Computed properties of ScZn2Te3F (P-6m2)

The formula and the starting structure were drawn at random, so another structure may well be more stable.

How was it computed?
We optimised the atoms and lattice with plane-wave PBEsol, keeping the symmetry. For comparison we relaxed it with the machine-learned potential PET-MAD-S 1.6 and r2SCAN.

Computing times, on virtual CPUs of a shared Intel Xeon (Granite Rapids) server
Method | k-points | One run
PBEsol | 11×11×4 | 2.3 min on 1 CPU
r2SCAN | 11×11×4 | 2.1 min on 1 CPU
PET-MAD-S 1.6 | n/a | under 1 s on 1 CPU
One run is the wall time to compute the 7-atom cell from scratch, at fixed geometry with those k-points, plus any analysis of its bands, orbitals and charges, which differs between methods.

A machine-learned potential finds that this structure, once disturbed, distorts and gains at least 126 meV per atom. The density of states is a broadened average over interpolated bands, and can be 20% or more from the value at the Fermi level itself. The orbitals' densities at the program's own Fermi level add up to more than the PBEsol density of states. Two such values in three are over 10% too low, and some by half. Spin-orbit coupling is left out of the properties listed below, though the crystal holds Te.

Where are the atoms?
Hexagonal, P-6m2 (No. 187), with a = 3.931 Å, c = 10.794 Å
F 1b (0, 0, 1/2)
Sc 1f (2/3, 1/3, 1/2)
Zn 2g (0, 0, 0.1537)
Te 2h (1/3, 2/3, 0.3034), 1e (2/3, 1/3, 0)

What does the calculation predict?
Property | PBEsol | PET-MAD-S 1.6 | r2SCAN
Band gap (eV) | 0.00 | n/a | 0.20
Formation energy (eV/atom) | −1.022 | −1.176 | −1.155
Volume per atom (Å³) | 20.64 | 21.40 | 21.34
Bulk modulus (GPa) | n/a | 68 | n/a
Density of states at E_F (states/eV per atom) | 0.14 | n/a | n/a

It has no band gap in PBEsol, and the states at the Fermi level are mainly Te p and Sc d.

What is known of its stability?
At 0 K, PET-MAD-S 1.6 finds no imaginary vibration in a supercell of 28 atoms.